Relaxed structures from a DFT study of W(CO)6 adsorbed on amorphous Al2O3 with 7.2 OH per nm²

They can include metastable forms and reference structures, such as a clean host or a free molecule. Learned potentials proposed many of the starting structures, and made any amorphous part.

A slab (Al36C6H14O67W), relaxed in r2SCAN+rVV10 with the first 52 atoms held:
124
Lattice="10.3634 0 0 -0.0736 10.699 0 0 0 33" pbc="T T F"
H 0.559 4.656 5
H 9.607 0.713 5.199
H 5.632 10.403 5.731
O 0.467 5.129 5.829
O 9.748 10.666 5.761
H 9.216 6.821 6.071
O 5.081 10.394 6.52
H 5.85 3.325 6.611
H 1.074 0.032 6.696
O 8.667 6.339 6.703
O 9.895 2.857 6.856
O 7.309 9.059 6.923
O 7.394 1.112 7.008
O 5.21 2.731 7.013
O 2.407 3.369 7.13
Al 9.449 4.684 7.081
Al 1.776 5.05 7.104
O 2.843 6.349 7.106
Al 8.641 10.293 7.097
O 1.708 0.529 7.281
Al 1.059 2.227 7.485
Al 5.694 1.061 7.626
O 7.882 4.029 7.639
O 9.609 8.793 7.656
Al 5.698 9.097 7.78
Al 8.473 2.212 7.85
Al 8.071 7.673 7.858
O 3.776 9.044 8.201
Al 3.864 3.176 8.336
O 0.419 4.942 8.326
O 9.387 0.712 8.424
Al 3.141 7.388 8.432
O 4.031 1.361 8.509
O 6.329 7.542 8.528
Al 2.936 10.63 8.5
O 5.972 10.427 8.972
Al 6.879 4.149 9.114
O 0.801 2.328 9.245
O 5.134 4.168 9.174
Al 10.305 8.272 9.16
O 1.593 7.613 9.329
O 9.011 7.104 9.36
O 7.605 2.534 9.503
O 2.728 4.054 9.619
Al 0.226 0.58 9.739
O 4.096 6.629 9.674
Al 0.954 4.024 9.782
O 1.936 10.629 9.955
O 7.274 5.504 10.122
Al 5.875 6.843 10.183
O 9.971 9.604 10.252
Al 4.009 4.947 10.604
Al 5.876 10.118 10.639
Al 8.894 5.93 10.705
O 10.07 4.557 10.959
Al 8.006 1.816 11.094
Al 1.994 7.278 11.08
O 9.727 1.311 11.211
O 6.373 8.455 11.197
O 4.381 10.553 11.496
O 6.865 0.554 11.584
O 2.482 5.653 11.571
O 5.235 5.978 11.62
O 0.286 7.436 11.671
Al 2.55 10.406 11.674
O 4.489 3.606 11.815
Al 10.109 9.142 11.903
O 2.751 8.536 12.062
O 7.595 3.114 12.179
O 2.301 1.454 12.264
O 8.631 5.938 12.512
O 0.9 10.243 12.522
Al 0.39 1.23 12.727
Al 3.503 2.546 12.796
Al 6.007 3.345 12.816
Al 9.712 4.356 12.834
Al 7.084 8.522 12.875
Al 5.391 0.238 13.026
O 8.834 8.619 12.965
Al 2.265 5.396 13.303
Al 5.146 6.162 13.322
O 0.224 2.896 13.364
O 5.055 1.908 13.501
Al 9.961 7.056 13.46
O 0.566 5.531 13.557
H 1.617 3.34 13.841
O 2.582 3.712 13.811
O 6.503 7.159 13.802
O 6.654 10.003 13.793
O 6.036 4.734 13.934
O 3.502 6.558 13.889
Al 2.86 8.351 13.929
O 3.973 9.934 13.9
O 9.447 0.848 13.969
Al 7.654 5.64 14.096
O 0.998 8.059 14.174
O 8.644 4.165 14.344
Al 8.054 10.662 14.705
Al 9.233 2.522 14.777
O 8.864 6.759 14.946
H 4.034 9.971 14.871
H 0.845 8.377 15.073
O 1.945 0.848 15.157
O 7.627 1.596 15.316
H 8.579 7.601 15.359
O 3.02 8.619 15.695
O 8.455 9.412 15.845
H 7.05 1.831 16.046
C 2.171 0.944 16.274
O 10.124 2.614 16.27
H 3.07 7.864 16.282
H 10.2 3.508 16.608
H 8.744 9.643 16.729
O 5.607 1.709 17.524
C 4.511 1.522 17.818
O 1.911 4.274 17.919
C 2.137 3.16 18.044
W 2.563 1.169 18.263
C 0.571 0.727 18.539
C 2.926 9.881 18.523
O 9.841 0.413 18.64
O 3.175 8.785 18.725
C 2.879 1.475 20.266
O 3.051 1.656 21.381

A slab (Al36C6H14O67W), relaxed in r2SCAN+rVV10 with the first 52 atoms held:
124
Lattice="10.3634 0 0 -0.0736 10.699 0 0 0 33" pbc="T T F"
H 0.559 4.656 5
H 9.607 0.713 5.199
H 5.632 10.403 5.731
O 0.467 5.129 5.829
O 9.748 10.666 5.761
H 9.216 6.821 6.071
O 5.081 10.394 6.52
H 5.85 3.325 6.611
H 1.074 0.032 6.696
O 8.667 6.339 6.703
O 9.895 2.857 6.856
O 7.309 9.059 6.923
O 7.394 1.112 7.008
O 5.21 2.731 7.013
O 2.407 3.369 7.13
Al 9.449 4.684 7.081
Al 1.776 5.05 7.104
O 2.843 6.349 7.106
Al 8.641 10.293 7.097
O 1.708 0.529 7.281
Al 1.059 2.227 7.485
Al 5.694 1.061 7.626
O 7.882 4.029 7.639
O 9.609 8.793 7.656
Al 5.698 9.097 7.78
Al 8.473 2.212 7.85
Al 8.071 7.673 7.858
O 3.776 9.044 8.201
Al 3.864 3.176 8.336
O 0.419 4.942 8.326
O 9.387 0.712 8.424
Al 3.141 7.388 8.432
O 4.031 1.361 8.509
O 6.329 7.542 8.528
Al 2.936 10.63 8.5
O 5.972 10.427 8.972
Al 6.879 4.149 9.114
O 0.801 2.328 9.245
O 5.134 4.168 9.174
Al 10.305 8.272 9.16
O 1.593 7.613 9.329
O 9.011 7.104 9.36
O 7.605 2.534 9.503
O 2.728 4.054 9.619
Al 0.226 0.58 9.739
O 4.096 6.629 9.674
Al 0.954 4.024 9.782
O 1.936 10.629 9.955
O 7.274 5.504 10.122
Al 5.875 6.843 10.183
O 9.971 9.604 10.252
Al 4.009 4.947 10.604
Al 5.885 10.119 10.639
Al 8.892 5.935 10.699
O 10.056 4.551 10.953
Al 8.015 1.817 11.09
Al 1.99 7.269 11.085
O 9.744 1.325 11.219
O 6.38 8.451 11.193
O 4.39 10.539 11.496
O 6.885 0.552 11.577
O 2.48 5.651 11.575
O 5.234 5.976 11.622
O 0.269 7.425 11.665
Al 2.556 10.403 11.678
O 4.513 3.572 11.77
Al 10.103 9.128 11.899
O 2.734 8.538 12.062
O 7.622 3.118 12.18
O 2.314 1.437 12.293
O 8.617 5.937 12.508
O 0.887 10.23 12.529
Al 0.416 1.211 12.721
Al 3.493 2.587 12.829
Al 6.006 3.338 12.785
Al 9.684 4.37 12.808
Al 7.073 8.513 12.874
Al 5.373 0.239 13.031
O 8.826 8.63 12.975
O 0.31 2.925 13.33
Al 2.275 5.354 13.321
Al 5.128 6.151 13.325
O 5.07 1.91 13.498
O 0.554 5.518 13.54
Al 9.964 7.045 13.463
H 1.245 3.254 13.664
O 2.636 3.739 13.809
O 6.492 7.152 13.804
O 6.648 10.001 13.787
O 9.42 0.934 13.948
O 6.043 4.723 13.917
O 3.493 6.576 13.886
Al 2.85 8.342 13.932
O 3.96 9.936 13.902
Al 7.639 5.636 14.085
O 0.983 8.054 14.176
O 8.645 4.142 14.325
Al 8.071 10.644 14.664
Al 9.133 2.519 14.862
O 8.857 6.735 14.942
H 4.007 9.977 14.873
H 0.811 8.414 15.055
O 1.848 0.792 15.161
O 7.619 1.537 15.383
H 8.584 7.579 15.356
O 2.999 8.634 15.699
O 8.554 9.409 15.79
H 6.995 1.729 16.087
C 2.107 0.921 16.267
O 10.089 2.66 16.295
H 3.028 7.88 16.288
H 10.315 3.565 16.516
H 8.725 9.643 16.704
O 5.583 1.671 17.479
C 4.484 1.505 17.776
O 1.956 4.303 17.808
C 2.157 3.19 17.97
W 2.538 1.196 18.244
C 2.867 9.906 18.538
C 0.54 0.808 18.567
O 9.805 0.527 18.701
O 3.102 8.808 18.752
C 2.883 1.546 20.234
O 3.07 1.752 21.342

A slab (Al36C6H14O67W), relaxed in r2SCAN+rVV10 with the first 52 atoms held:
124
Lattice="10.3634 0 0 -0.0736 10.699 0 0 0 33" pbc="T T F"
H 0.559 4.656 5
H 9.607 0.713 5.199
H 5.632 10.403 5.731
O 0.467 5.129 5.829
O 9.748 10.666 5.761
H 9.216 6.821 6.071
O 5.081 10.394 6.52
H 5.85 3.325 6.611
H 1.074 0.032 6.696
O 8.667 6.339 6.703
O 9.895 2.857 6.856
O 7.309 9.059 6.923
O 7.394 1.112 7.008
O 5.21 2.731 7.013
O 2.407 3.369 7.13
Al 9.449 4.684 7.081
Al 1.776 5.05 7.104
O 2.843 6.349 7.106
Al 8.641 10.293 7.097
O 1.708 0.529 7.281
Al 1.059 2.227 7.485
Al 5.694 1.061 7.626
O 7.882 4.029 7.639
O 9.609 8.793 7.656
Al 5.698 9.097 7.78
Al 8.473 2.212 7.85
Al 8.071 7.673 7.858
O 3.776 9.044 8.201
Al 3.864 3.176 8.336
O 0.419 4.942 8.326
O 9.387 0.712 8.424
Al 3.141 7.388 8.432
O 4.031 1.361 8.509
O 6.329 7.542 8.528
Al 2.936 10.63 8.5
O 5.972 10.427 8.972
Al 6.879 4.149 9.114
O 0.801 2.328 9.245
O 5.134 4.168 9.174
Al 10.305 8.272 9.16
O 1.593 7.613 9.329
O 9.011 7.104 9.36
O 7.605 2.534 9.503
O 2.728 4.054 9.619
Al 0.226 0.58 9.739
O 4.096 6.629 9.674
Al 0.954 4.024 9.782
O 1.936 10.629 9.955
O 7.274 5.504 10.122
Al 5.875 6.843 10.183
O 9.971 9.604 10.252
Al 4.009 4.947 10.604
Al 5.886 10.119 10.639
Al 8.892 5.935 10.699
O 10.056 4.55 10.953
Al 8.016 1.817 11.09
Al 1.991 7.269 11.084
O 9.744 1.325 11.22
O 6.38 8.451 11.193
O 4.39 10.54 11.495
O 6.884 0.553 11.577
O 2.48 5.651 11.575
O 5.234 5.976 11.622
O 0.27 7.425 11.664
Al 2.557 10.403 11.677
O 4.514 3.572 11.77
Al 10.104 9.128 11.899
O 2.735 8.539 12.06
O 7.623 3.119 12.181
O 2.314 1.438 12.29
O 8.617 5.936 12.508
O 0.889 10.23 12.53
Al 0.417 1.211 12.721
Al 3.493 2.587 12.829
Al 6.007 3.338 12.786
Al 9.684 4.37 12.808
Al 7.074 8.513 12.874
Al 5.375 0.239 13.03
O 8.826 8.628 12.973
O 0.31 2.925 13.332
Al 2.275 5.355 13.32
Al 5.128 6.151 13.325
O 5.07 1.91 13.498
O 0.554 5.518 13.539
Al 9.963 7.044 13.462
H 1.245 3.255 13.665
O 2.637 3.74 13.808
O 6.493 7.153 13.805
O 6.65 10.002 13.787
O 6.043 4.724 13.917
O 3.493 6.577 13.886
Al 2.85 8.343 13.93
O 3.963 9.933 13.9
O 9.427 0.932 13.953
Al 7.64 5.636 14.086
O 0.984 8.052 14.174
O 8.647 4.143 14.327
Al 8.071 10.647 14.666
Al 9.139 2.52 14.862
O 8.857 6.736 14.942
H 4.009 9.975 14.871
H 0.817 8.405 15.057
O 1.896 0.841 15.162
O 7.618 1.543 15.376
H 8.583 7.58 15.356
O 2.991 8.64 15.697
O 8.545 9.41 15.794
H 6.99 1.752 16.072
C 2.167 0.975 16.265
O 10.092 2.653 16.298
H 3.039 7.886 16.287
H 10.298 3.558 16.538
H 8.76 9.647 16.697
O 5.608 1.917 17.464
C 4.524 1.677 17.765
O 1.855 4.325 17.905
C 2.113 3.217 18.026
W 2.605 1.242 18.242
C 3.058 9.975 18.504
C 0.632 0.736 18.554
O 9.911 0.397 18.666
O 3.368 8.895 18.709
C 2.946 1.564 20.237
O 3.133 1.753 21.348

A slab (Al36C6H14O67W), relaxed in r2SCAN+rVV10 with the first 52 atoms held:
124
Lattice="10.3634 0 0 -0.0736 10.699 0 0 0 33" pbc="T T F"
H 0.559 4.656 5
H 9.607 0.713 5.199
H 5.632 10.403 5.731
O 0.467 5.129 5.829
O 9.748 10.666 5.761
H 9.216 6.821 6.071
O 5.081 10.394 6.52
H 5.85 3.325 6.611
H 1.074 0.032 6.696
O 8.667 6.339 6.703
O 9.895 2.857 6.856
O 7.309 9.059 6.923
O 7.394 1.112 7.008
O 5.21 2.731 7.013
O 2.407 3.369 7.13
Al 9.449 4.684 7.081
Al 1.776 5.05 7.104
O 2.843 6.349 7.106
Al 8.641 10.293 7.097
O 1.708 0.529 7.281
Al 1.059 2.227 7.485
Al 5.694 1.061 7.626
O 7.882 4.029 7.639
O 9.609 8.793 7.656
Al 5.698 9.097 7.78
Al 8.473 2.212 7.85
Al 8.071 7.673 7.858
O 3.776 9.044 8.201
Al 3.864 3.176 8.336
O 0.419 4.942 8.326
O 9.387 0.712 8.424
Al 3.141 7.388 8.432
O 4.031 1.361 8.509
O 6.329 7.542 8.528
Al 2.936 10.63 8.5
O 5.972 10.427 8.972
Al 6.879 4.149 9.114
O 0.801 2.328 9.245
O 5.134 4.168 9.174
Al 10.305 8.272 9.16
O 1.593 7.613 9.329
O 9.011 7.104 9.36
O 7.605 2.534 9.503
O 2.728 4.054 9.619
Al 0.226 0.58 9.739
O 4.096 6.629 9.674
Al 0.954 4.024 9.782
O 1.936 10.629 9.955
O 7.274 5.504 10.122
Al 5.875 6.843 10.183
O 9.971 9.604 10.252
Al 4.009 4.947 10.604
Al 5.885 10.119 10.639
Al 8.892 5.935 10.699
O 10.056 4.551 10.952
Al 8.016 1.816 11.09
Al 1.99 7.269 11.085
O 9.744 1.325 11.219
O 6.38 8.451 11.193
O 4.39 10.538 11.497
O 6.885 0.552 11.578
O 2.479 5.651 11.574
O 5.234 5.976 11.621
O 0.269 7.425 11.665
Al 2.556 10.402 11.678
O 4.513 3.571 11.77
Al 10.102 9.128 11.899
O 2.734 8.538 12.062
O 7.622 3.119 12.179
O 2.314 1.436 12.294
O 8.617 5.937 12.508
O 0.886 10.23 12.528
Al 0.416 1.211 12.72
Al 3.493 2.586 12.83
Al 6.006 3.339 12.784
Al 9.684 4.369 12.808
Al 7.073 8.513 12.874
Al 5.373 0.238 13.031
O 8.826 8.63 12.976
O 0.311 2.925 13.328
Al 2.275 5.353 13.32
Al 5.128 6.15 13.325
O 5.071 1.91 13.498
O 0.554 5.518 13.54
Al 9.964 7.044 13.463
H 1.246 3.254 13.662
O 2.636 3.738 13.809
O 6.492 7.152 13.804
O 6.649 10.001 13.788
O 9.419 0.936 13.945
O 6.043 4.723 13.917
O 3.493 6.575 13.885
Al 2.851 8.341 13.933
O 3.961 9.935 13.904
Al 7.639 5.635 14.084
O 0.984 8.054 14.177
O 8.645 4.141 14.324
Al 8.073 10.643 14.664
Al 9.135 2.52 14.863
O 8.857 6.734 14.942
H 4.012 9.975 14.875
H 0.807 8.419 15.053
O 1.827 0.764 15.16
O 7.626 1.534 15.392
H 8.584 7.579 15.356
O 3.004 8.629 15.7
O 8.562 9.407 15.788
H 7.003 1.716 16.099
C 2.08 0.886 16.268
O 10.098 2.664 16.291
H 3.025 7.872 16.286
H -0.022 3.568 16.499
H 8.706 9.636 16.708
O 5.575 1.495 17.483
C 4.469 1.38 17.779
O 2.035 4.276 17.775
C 2.2 3.158 17.951
W 2.512 1.155 18.245
C 2.765 9.853 18.548
C 0.501 0.837 18.571
O 9.759 0.589 18.711
O 2.958 8.747 18.762
C 2.867 1.509 20.232
O 3.062 1.718 21.339
